Relaxed structures from a DFT study of the etch step (*N)3Si(NH2) + H2O(g) → (*N)3Si(OH) + NH3(g) (H2O replacing NH2) on amorphous Si3N4 with 4.3 NH2 and 4.3 NH per nm²

They can include metastable forms, forms that only their symmetry keeps from distorting, and reference structures, such as a clean host or a free molecule. Many lattices were held, and may come from another functional. Learned potentials proposed many of the starting structures, and made any amorphous part.

A slab (27 H, 45 N, 1 O and 31 Si atoms), relaxed in r2SCAN+rVV10 with the first 39 atoms held:
104
Lattice="10.7284 0 0 0.5929 10.8538 0 0 0 22.5" pbc="T T F"
H 2.188 4.547 6
H 5.754 2.33 6.18
H 10.494 4.26 6.169
H 3.997 7.335 6.398
H 6.981 8.052 6.418
H 3.483 2.948 6.589
H 6.258 10.457 6.727
H 5.228 4.858 6.786
Si 1.007 4.578 6.898
H 1.956 8.568 7.009
H 10.335 1.802 7.178
N 3.734 6.919 7.282
Si 5.192 1.868 7.478
N 3.711 2.662 7.536
N 8.811 6.255 7.483
H 2.967 10.382 7.474
N 5.474 0.144 7.553
H 8.732 0.884 7.606
H 11.187 8.916 7.608
N 0.959 6.191 7.706
Si 7.428 7.49 7.714
N 8.138 0.096 7.828
Si 4.791 5.75 7.882
Si 2.231 7.385 7.867
N 10.335 8.554 8.019
N 1.193 3.546 8.276
Si 10.277 6.88 8.401
N 3.258 10.443 8.433
Si 10.619 2.415 8.501
N 6.178 6.616 8.522
Si 6.696 0.455 8.708
N 6.376 2.136 8.84
Si 2.89 3.427 8.774
Si 9.291 9.658 8.783
Si 8.696 4.95 8.914
N 7.897 8.588 8.904
N 9.094 3.269 8.985
N 3.942 4.813 9.137
N 2.371 7.853 9.543
Si 2.262 0.795 9.616
N 0.539 1.13 9.552
Si 3.485 9.262 9.629
Si 7.497 3.029 9.839
N 9.794 5.972 9.784
N 7.273 4.74 9.891
N 3.073 2.263 10.003
N 4.979 8.627 9.997
Si 6.638 8.917 10.038
Si 6.424 6.198 10.214
N 7.101 10.531 10.345
N 9.645 10.514 10.314
Si 3.92 5.092 10.825
N 3.425 10.559 10.812
Si 10.526 0.262 10.889
Si 1.964 7.061 11.101
N 7.033 7.59 11.099
N 5.012 6.282 11.246
N 2.294 5.338 11.272
Si 10.031 5.744 11.438
N 7.793 2.46 11.458
Si 8.425 10.333 11.51
Si 3.647 2.45 11.632
N 4.628 3.791 11.607
Si 4.703 7.942 11.612
N 0.965 9.676 11.608
N 10.519 4.112 11.781
N 11.109 7.046 11.761
N 3.036 7.986 12.142
N 10.49 1.357 12.248
N 4.74 1.272 12.252
Si 9.445 2.771 12.272
Si 4.381 10.705 12.265
Si 1.433 4.248 12.378
Si 10.637 8.571 12.421
N 8.96 8.857 12.374
Si 6.459 1.776 12.545
H 5.106 4.008 12.48
N 8.721 6.016 12.505
Si 7.919 7.504 12.541
N 2.211 2.698 12.592
N 5.261 9.275 12.588
Si 2.144 9.358 12.835
N 7.386 0.384 12.895
Si 1.263 1.379 13.223
H 8.582 5.323 13.233
N 2.942 10.823 13.322
H 5.769 9.112 13.452
H 7.899 10.686 13.737
N 6.234 2.899 13.819
N 9.098 3.195 13.923
N 0.863 8.8 13.872
N 1.343 4.889 13.983
N 7.036 7.625 14.033
H 1.217 5.89 14.062
H 7.06 3.354 14.195
H 9.919 3.648 14.327
H 6.432 6.842 14.26
H 8.902 2.387 14.506
H 5.522 2.704 14.507
H 2.053 4.572 14.628
H 0.96 8.135 14.626
O 0.779 1.667 14.77
H 7.623 7.817 14.837
H 1.278 1.132 15.394

A slab (27 H, 45 N, 1 O and 31 Si atoms), relaxed in r2SCAN+rVV10 with the first 39 atoms held:
104
Lattice="10.7284 0 0 0.5929 10.8538 0 0 0 22.5" pbc="T T F"
H 2.188 4.547 6
H 5.754 2.33 6.18
H 10.494 4.261 6.169
H 3.997 7.335 6.398
H 6.981 8.052 6.418
H 3.483 2.948 6.589
H 6.258 10.457 6.727
H 5.228 4.859 6.786
Si 1.007 4.577 6.898
H 1.956 8.568 7.009
H 10.335 1.802 7.179
N 3.734 6.919 7.282
Si 5.192 1.868 7.478
N 3.711 2.662 7.536
N 8.811 6.255 7.483
H 2.967 10.382 7.474
N 5.474 0.144 7.553
H 8.732 0.884 7.606
H 11.187 8.916 7.608
N 0.959 6.191 7.706
Si 7.428 7.49 7.714
N 8.138 0.096 7.828
Si 4.791 5.75 7.882
Si 2.231 7.385 7.867
N 10.335 8.554 8.019
N 1.193 3.546 8.275
Si 10.277 6.88 8.401
N 3.258 10.443 8.433
Si 10.619 2.415 8.501
N 6.178 6.616 8.522
Si 6.697 0.455 8.707
N 6.376 2.136 8.839
Si 2.889 3.427 8.774
Si 9.291 9.658 8.783
Si 8.696 4.95 8.914
N 7.897 8.588 8.904
N 9.094 3.269 8.985
N 3.942 4.813 9.137
N 2.371 7.853 9.543
Si 2.262 0.795 9.617
N 0.54 1.132 9.553
Si 3.486 9.261 9.628
Si 7.498 3.028 9.839
N 9.795 5.972 9.784
N 7.274 4.74 9.892
N 3.072 2.263 10.004
N 4.979 8.625 9.997
Si 6.638 8.917 10.038
Si 6.423 6.198 10.215
N 7.1 10.531 10.344
N 9.643 10.519 10.314
Si 3.919 5.093 10.825
N 3.427 10.558 10.81
Si 10.527 0.264 10.89
Si 1.963 7.062 11.101
N 7.033 7.589 11.098
N 5.011 6.282 11.246
N 2.294 5.34 11.273
Si 10.031 5.742 11.44
N 7.794 2.457 11.458
Si 8.423 10.337 11.509
Si 3.649 2.451 11.631
N 4.63 3.792 11.605
Si 4.702 7.942 11.613
N 0.963 9.673 11.601
N 10.52 4.11 11.782
N 11.11 7.045 11.766
N 3.034 7.986 12.143
N 4.739 1.271 12.251
N 10.496 1.354 12.255
Si 9.447 2.769 12.274
Si 4.381 10.704 12.266
Si 1.435 4.252 12.382
Si 10.635 8.572 12.418
N 8.958 8.859 12.372
Si 6.457 1.776 12.544
H 5.105 4.008 12.479
N 8.721 6.016 12.505
Si 7.919 7.504 12.54
N 2.214 2.704 12.593
N 5.261 9.274 12.589
Si 2.142 9.36 12.827
N 7.387 0.386 12.898
Si 1.279 1.388 13.229
H 8.587 5.326 13.236
N 2.938 10.821 13.315
H 5.764 9.109 13.456
H 7.876 10.676 13.73
N 6.23 2.902 13.815
N 9.087 3.205 13.92
N 0.858 8.813 13.873
N 1.347 4.89 13.986
N 7.038 7.624 14.035
H 1.247 5.892 14.077
H 7.05 3.372 14.184
H 9.914 3.637 14.333
H 6.441 6.836 14.263
H 8.859 2.405 14.502
H 5.519 2.712 14.506
H 2.029 4.537 14.644
H 0.961 8.137 14.617
O 0.857 1.732 14.781
H 7.63 7.814 14.836
H 0.823 0.943 15.33
